Relaxed crystal structures

TlTiSbO6 (P312), relaxed in HSE06:
{"group": "P312", "cell": {"a": 5.183, "c": 4.706}, "sites": [["Tl", "1a", 0, 0, 0], ["Ti", "1d", "1/3", "2/3", 0.5], ["Sb", "1f", "2/3", "1/3", 0.5], ["O", "6l", 0.0027, 0.3633, 0.2761]]}

Li4Ti5O12 (C2/c), relaxed in HSE06:
{"group": "C2/c", "cell": {"a": 8.338, "b": 8.308, "c": 13.168, "beta": 108.05}, "sites": [["Li", "4c", 0.25, 0.25, 0], ["Li", "4e", 0, 0.8708, 0.25], ["Li", "8f", 0.1691, 0.3671, 0.5829], ["Ti", "4a", 0, 0, 0], ["Ti", "8f", 0.0891, 0.253, 0.1625], ["Ti", "8f", 0.1662, 0.497, 0.8432], ["O", "8f", 0.0093, 0.2316, 0.0141], ["O", "8f", 0.0726, 0.4854, 0.172], ["O", "8f", 0.092, 0.0093, 0.1572], ["O", "8f", 0.1456, 0.2648, 0.3227], ["O", "8f", 0.1834, 0.2716, 0.8306], ["O", "8f", 0.2399, 0.0004, 0.0121]]}

Li4Ti3Sn2O12 (C2/c), relaxed in HSE06:
{"group": "C2/c", "cell": {"a": 8.582, "b": 8.488, "c": 13.329, "beta": 107.3}, "sites": [["Li", "4c", 0.25, 0.25, 0], ["Li", "4e", 0, 0.8693, 0.25], ["Li", "8f", 0.1794, 0.3734, 0.583], ["Ti", "4a", 0, 0, 0], ["Ti", "8f", 0.0834, 0.2473, 0.1575], ["Sn", "8f", 0.1693, 0.5008, 0.8374], ["O", "8f", 0.0067, 0.2312, 0.0145], ["O", "8f", 0.0775, 0.4849, 0.1723], ["O", "8f", 0.0814, 0.0126, 0.1565], ["O", "8f", 0.1417, 0.2594, 0.3222], ["O", "8f", 0.1929, 0.2632, 0.8313], ["O", "8f", 0.2283, 0.0029, 0.0063]]}
